Relaxed structures: CdSe/MgS0.4375Te0.5625 on GaSb(001)

Each layer is strained to the substrate's lattice, and an alloy is one quasirandom cell.

A superlattice of the two layers (Cd24Mg24S9Se24Te15), relaxed in r2SCAN:
96
Lattice="8.6394 0 0 0 8.6394 0 0 0 36.4511" pbc="T T T"
Cd 0.038 4.199 0.682
Cd 8.628 0.107 0.755
Cd 4.292 4.297 0.801
Cd 4.332 0.017 0.87
Se 2.127 0.025 2.328
Se 6.515 0.024 2.343
Se 2.128 4.289 2.313
Se 6.518 4.291 2.251
Cd 6.511 6.449 3.795
Cd 2.132 6.474 3.809
Cd 2.158 2.159 3.878
Cd 6.486 2.187 3.859
Se 4.325 6.473 5.306
Se 4.327 2.163 5.378
Se 8.636 2.163 5.393
Se 8.637 6.472 5.368
Cd 0.003 4.324 6.904
Cd 4.32 4.341 6.875
Cd 0.001 8.629 6.895
Cd 4.322 8.616 6.867
Se 2.17 4.322 8.414
Se 6.474 4.323 8.409
Se 2.169 8.635 8.413
Se 6.474 8.635 8.41
Cd 2.162 2.161 9.937
Cd 6.482 2.16 9.928
Cd 2.164 6.476 9.942
Cd 6.48 6.478 9.933
Se 4.327 2.172 11.459
Se 8.637 2.171 11.467
Se 4.327 6.468 11.46
Se 8.637 6.467 11.458
Cd 4.324 0.001 12.958
Cd 4.347 4.32 13.002
Cd 8.618 4.325 13.009
Cd 0.001 8.633 12.968
Se 2.167 4.335 14.501
Se 2.167 8.627 14.477
Se 6.477 8.627 14.485
Se 6.478 4.333 14.576
Cd 6.483 2.115 16.04
Cd 2.162 2.155 15.981
Cd 2.194 6.488 16.03
Cd 6.452 6.527 16.084
Se 0.026 2.115 17.541
Se 4.299 2.114 17.548
Se 0.025 6.532 17.553
Se 4.3 6.536 17.638
Mg 8.629 4.323 18.843
Mg 4.334 4.292 18.896
Mg 0.15 0.005 19.02
Mg 4.165 0.048 19.08
S 2.131 0.043 20.496
Te 2.139 4.286 20.515
Te 6.506 0.046 20.573
Te 6.506 4.271 20.577
Mg 2.157 6.664 21.899
Mg 2 1.986 22.04
Mg 6.482 6.481 22.19
Mg 6.656 2.152 22.345
S 0.117 2.136 23.644
Te 4.224 2.143 23.681
Te 0.107 6.495 23.722
Te 4.217 6.494 23.726
Mg 0.212 4.106 25.136
Mg 0.195 0.207 25.163
Mg 4.125 0.017 25.402
Mg 4.12 4.3 25.38
S 2.076 0.07 26.731
Te 6.552 0.069 26.694
Te 6.557 4.249 26.724
S 2.079 4.253 26.737
Mg 1.95 6.487 27.877
Mg 2.137 2.156 28.088
Mg 6.67 6.506 28.279
Mg 6.496 2.124 28.48
S 0.121 2.125 29.519
S 4.204 2.12 29.484
S 0.128 6.517 29.524
Te 4.191 6.533 29.506
Mg 0.095 4.316 30.676
Mg 0.216 0.012 30.829
Mg 4.241 4.129 30.86
Mg 4.095 0.217 31.032
Te 6.535 0.08 32.345
Te 6.542 4.238 32.346
S 2.085 0.085 32.453
Te 2.097 4.249 32.529
Mg 2.16 6.683 33.809
Mg 6.472 6.48 33.913
Mg 1.929 1.964 34.068
Mg 6.707 2.153 34.162
Te 4.298 2.126 35.515
Te 0.028 6.508 35.546
Te 4.286 6.508 35.548
S 0.026 2.121 35.607
